Relaxed surfaces of Li5NbO5 (C2/m)

Miller indices refer to the conventional cell with roughly a = 9.9 Å, b = 4.1 Å, c = 5.9 Å, beta = 108.9°. A slab's termination, or an adsorbate's site, needn't be the most stable one. Unless it was free, the lattice is the bulk crystal's, which may come from another functional.

A (110) slab (30 Li, 6 Nb and 30 O atoms), relaxed in r2SCAN:
66
Lattice="6.5541 0 0 0.9314 8.8407 0 0 0 25.8052" pbc="T T F"
O 6.605 5.81 7.391
Li 6.724 3.999 8.088
Li 5.017 1.429 8.244
Li 1.939 5.899 8.199
Li 3.879 8.225 8.174
O 6.729 2.057 8.545
O 3.837 6.405 8.542
O 5.717 8.467 8.581
O 1.962 4.091 8.818
Nb 5.791 6.499 8.858
Li 3.846 4.429 9.001
Li 1.073 8.662 9.071
Nb 1.878 2.266 9.422
O 1.982 0.273 9.54
O 3.842 2.275 9.453
O 5.664 4.696 9.739
O 1.022 6.788 9.772
Li 3.847 0.334 10.223
Li 2.863 7.235 10.208
Li 5.512 2.901 10.256
Li 0.96 4.908 10.38
O 5.079 7.135 11.025
O 1.414 2.589 11.177
Li 5.359 5.043 11.674
Li 7.247 6.987 11.72
Li 1.611 0.631 11.791
Li 3.456 2.61 12.016
O 2.527 7.516 12.244
O 3.49 0.737 12.313
O 5.334 3.056 12.261
O 0.676 5.126 12.35
Nb 4.464 7.627 12.708
Li 5.326 1.04 12.903
Li 2.515 5.46 12.903
Nb 0.565 3.293 13.097
O 0.608 1.342 13.492
O 4.354 5.794 13.455
O 6.25 7.864 13.545
O 2.503 3.404 13.561
Li 1.574 8.309 13.789
Li 2.487 1.448 14.015
Li 4.337 3.933 14.085
Li 6.225 5.877 14.132
O 3.616 8.331 14.628
O 6.505 3.785 14.78
Li 4.07 6.011 15.426
Li 6.072 8.019 15.549
Li 0.252 1.746 15.582
Li 2.167 3.685 15.597
O 4.008 4.132 16.033
O 5.92 6.224 16.066
O 2.116 1.806 16.265
O 1.187 8.645 16.352
Nb 3.152 8.654 16.383
Li 3.956 2.258 16.734
Li 1.184 6.491 16.804
Nb 5.793 4.421 16.947
O 3.067 6.829 16.987
O 5.866 2.453 17.225
O 3.923 0.022 17.26
O 1.193 4.514 17.264
Li 5.635 0.651 17.561
Li 1.151 2.695 17.632
Li 3.091 5.021 17.606
Li 4.86 6.92 17.718
O 4.979 5.109 18.414

A (001) slab (20 Li, 4 Nb and 20 O atoms), relaxed in r2SCAN:
44
Lattice="5.2386 0 0 -2.1664 7.4121 0 0 0 25.7482" pbc="T T F"
Li 5.04 0.069 7.614
O 3.535 0.703 8.348
Li 3.925 2.739 8.434
O -0.253 4.446 8.437
Li 0.268 6.385 8.471
O -1.399 7.112 9.108
O 2.33 3.358 9.248
Li 1.883 1.409 9.276
Li 3.385 5.092 9.354
Nb 0.713 4.044 10.033
O -0.1 2.196 10.091
O 1.457 5.925 10.058
Nb 4.39 0.362 10.182
Li -0.49 6.679 10.882
Li 3.209 3.054 10.95
O 2.787 0.995 11.079
O -0.888 4.726 11.103
O -2.12 7.382 11.84
O 1.547 3.711 11.88
Li 1.235 1.702 12.014
Li 2.777 5.325 12.023
Li -0.063 4.398 12.793
Li 3.395 0.735 12.955
Li 2.097 3.431 13.734
Li -1.611 7.22 13.725
O 1.785 1.422 13.868
O 3.285 5.163 13.909
O 4.22 0.407 14.645
O 0.545 4.138 14.669
Li 0.124 2.079 14.798
Li 1.656 5.866 14.866
Nb -1.058 4.771 15.566
Nb 2.619 1.089 15.715
O 3.432 2.937 15.657
O -0.291 6.62 15.69
Li 5.186 0.041 16.394
O 1.003 1.775 16.5
Li 1.449 3.724 16.472
O 2.565 5.433 16.64
O 3.585 0.687 17.311
Li -0.593 2.394 17.314
Li 0.897 6.16 17.277
O -0.203 4.43 17.401
Li 3.531 5.064 18.135

A (010) slab (30 Li, 6 Nb and 30 O atoms), relaxed in r2SCAN:
66
Lattice="5.792 0 0 -2.6783 9.1642 0 0 0 24.8094" pbc="T T F"
Li 0 0 7.01
O 1.647 1.459 7.216
O 1.466 7.705 7.216
Li 3.149 2.773 7.312
O -1.339 4.582 7.27
Li -0.035 6.391 7.312
O 4.378 1.285 7.37
Li 0.037 2.517 7.434
Li 3.077 6.647 7.434
O -1.264 7.879 7.37
Nb 2.896 0 7.571
Nb -1.339 4.582 9.122
O 0.023 3.129 9.339
O 3.01 3.235 9.348
O 0.103 5.929 9.348
O 3.091 6.035 9.339
O 2.896 0 9.418
Li 4.327 1.758 9.418
Li 1.582 1.974 9.43
Li 1.557 4.582 9.358
Li 1.532 7.191 9.43
Li -1.214 7.406 9.418
Li 0 0 11.365
O 4.356 1.333 11.396
O 1.556 1.447 11.391
Li -0.005 2.634 11.374
Li 3.069 2.834 11.352
O -1.339 4.582 11.356
Li 0.045 6.33 11.352
Li 3.119 6.53 11.374
O 1.558 7.717 11.391
O -1.243 7.831 11.396
Nb 2.896 0 11.576
Nb -1.339 4.582 13.233
Li 1.562 1.948 13.436
O 0.001 3.135 13.419
O 2.993 3.249 13.414
Li 1.557 4.582 13.444
O 0.121 5.916 13.414
O 3.112 6.029 13.419
Li 1.551 7.217 13.436
O 2.896 0 13.453
Li 4.28 1.748 13.457
Li -1.166 7.416 13.457
Li -0.025 2.609 15.38
Li 3.021 2.824 15.391
O -1.339 4.582 15.391
Li 0.092 6.34 15.391
Li 3.139 6.556 15.38
Li 0 0 15.451
O 4.338 1.347 15.461
O 1.534 1.453 15.47
O 1.58 7.711 15.47
O -1.225 7.817 15.461
Nb 2.896 0 15.687
Nb -1.339 4.582 17.239
Li 1.52 2.065 17.375
O 2.971 3.297 17.439
O 0.143 5.867 17.439
Li 1.594 7.099 17.375
O 2.896 0 17.539
Li 4.2 1.809 17.497
Li -1.087 7.355 17.497
O -0.09 3.123 17.593
O 3.204 6.041 17.593
Li 1.557 4.582 17.8

A (20-1) slab (15 Li, 3 Nb and 15 O atoms), relaxed in r2SCAN with the first 11 atoms held:
33
Lattice="4.0118 0 0 2.0059 6.2396 0 0 0 25.8982" pbc="T T F"
O 2.006 4.281 11.643
Li 2.006 2.299 11.702
Li 0 0 11.789
O 4.012 1.959 11.934
Li 4.012 3.94 11.876
Li 2.006 4.295 13.576
O 2.006 1.966 13.915
Nb 4.012 1.966 13.915
O 4.012 3.942 13.928
O 2.006 6.229 13.902
Li 4.012 5.876 14.255
Li 4.012 0.063 7.45
O 2.006 0.406 7.401
Li 4.012 4.792 7.385
Li 2.006 2.213 7.673
O 2.006 4.219 7.663
Li 2.006 0.366 9.282
Nb 2.006 4.292 9.585
O 2.006 2.294 9.722
O 4.012 4.253 9.666
O 2.006 6.238 9.755
Li 4.012 1.951 9.935
Li 4.012 3.912 15.814
Li 4.012 0.039 15.946
O 4.012 2.024 15.995
Li 2.006 1.73 16.108
O 4.012 5.825 16.193
Li 4.012 1.958 18.052
O 2.006 5.896 18.116
Nb 4.012 5.887 18.079
O 2.006 1.559 18.387
O 4.012 4.071 18.684
Li 2.006 3.567 18.837

A (51-3) slab (35 Li, 7 Nb and 35 O atoms), relaxed in r2SCAN with the first 27 atoms held:
77
Lattice="6.5541 0 0 0.8721 11.1017 0 0 0 24.6996" pbc="T T F"
Li 5.259 8.136 10.495
Nb 5.911 3.269 10.684
O 4.029 3.823 10.928
Li 0.881 9.503 10.874
O 5.548 10.085 11.052
O 6.524 5.033 11.416
Li 4.307 5.821 11.376
Li 3.683 10.584 11.416
Li 2.188 4.244 11.456
O 1.819 11.082 11.78
O 2.466 6.243 11.904
Li 5.614 0.562 11.958
Nb 0.584 6.797 12.148
Li 1.236 1.929 12.337
O 5.257 7.35 12.391
O 5.904 2.512 12.516
Li 5.535 9.349 12.839
Li 4.039 3.01 12.879
Li 3.416 7.772 12.92
O 1.198 8.56 12.879
O 2.175 3.508 13.243
Li 6.842 4.09 13.422
O 3.694 9.771 13.367
Nb 1.812 10.324 13.611
Li 2.464 5.457 13.8
O 6.484 10.878 13.855
O 0.577 6.039 13.979
O 4.605 6.573 6.509
O 4.766 0.843 7.541
Li 2.976 1.423 7.678
Li 4.852 2.794 7.687
Nb 4.166 7.533 7.891
O 2.408 8.101 8.104
O 3.057 3.166 8.193
O 5.287 9.014 8.298
Li 7.183 8.563 8.486
Li 2.613 10.01 8.506
Li 1.316 3.466 8.598
O 5.989 4.022 8.883
Li 4.012 4.525 8.977
O 0.935 10.332 9.12
Nb 5.655 10.967 9.087
O 2.807 0.212 9.341
Li 6.204 5.82 9.53
O 4.323 6.516 9.523
Li 3.11 2.368 9.892
Li 2.384 7.014 9.944
Li 0.991 0.751 9.981
O 5.299 1.492 10.121
O 7.115 7.482 10.3
O 1.253 2.703 10.534
Li 3.785 0.157 14.343
O 1.585 0.997 14.309
Li 5.9 1.773 14.281
Li 5.295 6.55 14.253
O 3.404 7.127 14.704
O 4.084 2.262 14.935
Li 1.425 7.697 14.867
Nb 2.193 2.734 15.084
Li 3.811 9.141 15.261
O 0.263 3.295 15.43
Li 4.964 3.829 15.648
O 1.782 9.597 15.562
Li 6.413 10.214 15.658
Li 0.582 5.286 15.774
O 2.701 4.52 15.867
O 4.678 10.539 16.115
Li 1.986 0.018 16.19
O 5.192 5.621 16.214
Nb 3.357 6.331 16.394
Li 3.855 1.16 16.62
O 2.115 1.838 16.841
O 1.448 6.856 16.757
Li 0.597 2.691 17.15
Li 2.222 8.572 17.217
Li 5.969 6.997 17.251
O 3.976 7.615 17.565

A (201) slab (20 Li, 4 Nb and 20 O atoms), relaxed in r2SCAN with the first 15 atoms held:
44
Lattice="4.0118 0 0 -2.0059 8.6603 0 0 0 27.0678" pbc="T T F"
O 0 4.405 11.562
Li 2.006 4.569 11.94
Li 0 6.306 11.91
O 2.006 6.586 12.323
Li 0 0 12.729
O 0 2.074 13.136
Li 2.006 2.354 13.549
Li 0 4.091 13.519
O 2.006 4.255 13.897
O 0 6.203 14.262
Nb 2.006 6.203 14.262
O 2.006 8.151 14.626
Li 0 1.391 14.975
Li 0 8.315 15.004
O 2.006 1.671 15.387
Li 2.006 6.745 6.325
O 0 6.77 6.472
Nb 0 7.621 8.132
O 2.006 7.635 8.066
O 2.006 0.808 8.474
Li 0 1.042 8.733
Li 2.006 2.656 9.016
O 0 2.958 9.26
Li 0 4.784 9.743
O 0 6.711 9.795
Li 2.006 0.565 10.501
Li 2.006 7.252 10.502
O 0 0.52 10.773
O 2.006 2.434 11.143
Nb 0 2.471 11.256
Li 2.006 3.696 15.863
O 2.006 5.794 16.117
Li 0 6.071 16.63
Li 2.006 7.838 16.594
O 0 7.992 16.847
Nb 2.006 1.257 17.439
O 0 1.198 17.471
O 2.006 3.165 17.724
Li 2.006 5.137 18.127
Li 0 3.645 18.207
O 0 5.457 18.378
Li 0 7.26 18.671
O 2.006 0.551 19.248
Li 0 0.73 19.411

A (31-2) slab (50 Li, 10 Nb and 50 O atoms), relaxed in r2SCAN:
110
Lattice="7.7222 0 0 0.6038 13.0942 0 0 0 25.3096" pbc="T T F"
Li 4.556 3.123 6.852
O 6.359 2.819 6.973
O 7.206 9.315 7.15
Li 5.63 10.284 7.205
Li 7.147 4.497 7.476
Li 3.338 8.408 7.829
O 6.736 0.114 8.113
O 7.232 6.403 8.102
O 3.548 3.619 8.173
O 4.145 10.031 8.193
Nb 7.017 1.924 8.462
Li 3.377 5.321 8.518
Nb 7.661 8.175 8.451
Li 3.687 11.751 8.577
O 7.876 3.644 9.007
O 4.146 7.057 8.974
O 1.737 8.285 8.982
O 3.68 0.332 9.095
Li 4.117 2.276 9.225
Li 2.039 3.44 9.261
Li 0.796 12.38 9.338
Li 4.841 8.887 9.429
O 0.915 1.157 9.547
Li 0.461 5.365 9.492
Li 5.8 6.351 9.522
Li 5.458 0.004 9.556
Li 2.7 9.933 9.553
O 5.89 2 9.982
O 6.671 8.625 10.012
O 2.21 5.406 10.126
O 2.446 11.69 10.216
Nb 2.441 0.556 10.5
Li 6.553 3.783 10.506
Nb 3.015 7.103 10.591
Li 6.718 10.4 10.735
O 6.94 5.684 10.93
O 7.272 12.19 10.929
O 3.098 2.336 10.962
O 3.602 8.953 10.98
Li 7.399 0.946 11.285
Li 3.485 4.204 11.438
Li 7.564 7.5 11.382
Li 3.817 10.805 11.564
Li 4.934 2.056 11.676
O 4.303 6.342 11.735
Li 5.277 8.576 11.847
O 4.57 12.817 11.77
Li 1.185 5.323 11.909
Li 1.342 11.835 11.853
O 1.627 7.297 11.995
O 1.413 0.519 12.248
O 5.763 10.371 12.35
O 5.419 3.814 12.362
Nb 6.183 12.335 12.607
Li 1.959 2.427 12.655
Nb 6.061 5.614 12.702
Li 2.26 8.974 12.655
O 6.221 1.041 12.948
O 6.481 7.578 12.96
O 2.505 4.335 13.062
O 2.894 10.652 13.314
Li 3.336 12.625 13.401
O 7.673 5.131 13.54
Li 3.179 6.114 13.457
Li 6.966 9.372 13.463
Li 6.705 2.798 13.634
O 7.94 11.607 13.575
Li 0.704 7.144 13.746
Li 0.432 0.651 13.871
Li 4.679 10.449 13.928
Li 4.24 3.908 14.025
O 0.819 2.518 14.348
O 0.919 8.995 14.33
O 4.971 5.759 14.38
O 5.303 12.265 14.38
Li 5.525 7.549 14.574
Nb 1.506 10.846 14.719
Li 5.086 1.072 14.804
Nb 1.476 4.298 14.809
O 2.075 6.259 15.093
O 2.311 12.542 15.184
O 5.749 2.854 15.328
O 5.572 9.324 15.297
O 3.002 3.697 15.763
Li 6.182 4.851 15.753
Li 1.821 8.016 15.757
Li 6.444 11.597 15.788
Li 4.06 12.584 15.818
Li 7.402 9.062 15.881
Li 1.878 1.414 16.049
Li 3.725 5.569 15.972
Li 7.522 2.578 16.085
O 0.237 4.522 16.215
O 3.763 1.211 16.303
O 2.784 9.664 16.328
O 8.097 10.892 16.336
Li 0.834 6.198 16.733
Nb 4.622 2.93 16.848
Li 1.144 12.628 16.791
Nb 4.582 9.774 16.859
O 0.369 1.235 17.137
O 0.376 7.917 17.117
O 4.904 4.741 17.197
O 5.011 11.546 17.207
Li 1.183 9.54 17.481
Li 4.493 0.357 17.833
Li 6.613 7.664 18.105
O 5.037 8.634 18.16
O 5.28 2.035 18.337
Li 7.083 1.732 18.457

A (21-1) slab (35 Li, 7 Nb and 35 O atoms), relaxed in r2SCAN:
77
Lattice="7.0457 0 0 0.0825 10.3559 0 0 0 24.0012" pbc="T T F"
O 2.373 8.76 6.352
Li 1.582 7.134 6.528
Li 4.738 3.929 6.625
O 6.228 4.245 7.521
O 3.632 2.976 7.585
O 1.137 0.931 7.731
Li 4.583 1.428 7.761
Li 2.309 4.245 7.807
Nb 2.269 9.797 7.832
O 1.504 5.946 7.852
Li 0.099 2.54 8.011
O 3.906 10.244 8.724
Li 2.448 2.258 8.831
Nb 7.018 5.242 8.886
Li 4.816 3.333 9.084
O 5.959 6.807 9.115
O 1.348 8.86 9.133
Li 6.977 10.333 9.12
O 5.862 1.608 9.193
O 1.173 3.574 9.215
Li 2.17 6.993 9.247
Li 4.845 8.294 9.432
O 5.873 4.402 10.381
Li 4.687 5.929 10.442
Li 0.095 7.909 10.35
O 3.511 2.306 10.537
Li 6.971 2.827 10.456
Nb 4.709 0.781 10.563
O 1.109 6.047 10.6
O 3.502 7.519 10.58
O 5.892 9.496 10.554
Li 2.265 3.887 10.76
Li 2.426 9.112 10.755
Li 4.723 3.681 11.72
O 3.533 10.281 11.795
Li 0.046 4.86 11.931
O 3.407 5.046 11.918
Li 2.284 1.536 12.001
O 5.807 1.536 12.001
Nb 2.326 6.714 12.001
O 1.244 8.381 12.084
Li 4.605 8.567 12.07
O 1.118 3.146 12.206
Li 6.974 9.747 12.281
Li 2.225 4.316 13.246
Li 2.386 9.541 13.241
Nb 6.906 2.291 13.438
O 5.804 3.931 13.447
O 1.149 5.908 13.421
O 3.542 7.381 13.401
Li 4.643 0.244 13.545
O 1.058 0.766 13.464
Li 7.01 7.498 13.56
O 5.823 9.026 13.62
Li 4.556 5.519 13.651
Li 6.852 5.134 14.569
O 5.753 1.464 14.808
Li 2.481 6.435 14.754
O 3.478 9.854 14.786
Li 4.719 3.094 14.881
O 3.303 4.568 14.869
O 5.738 6.621 14.886
Li 6.88 10.095 14.917
Nb 4.679 8.186 15.115
Li 2.12 0.813 15.17
O 0.745 3.184 15.277
Li 4.469 0.532 15.99
O 3.147 7.482 16.15
Li 7.032 1.644 16.24
Nb 2.382 3.631 16.17
Li 2.342 9.182 16.195
O 3.432 2.141 16.27
O 0.937 0.096 16.416
O 5.469 9.183 16.48
Li 6.959 9.498 17.376
Li 3.069 6.294 17.473
O 2.278 4.668 17.649
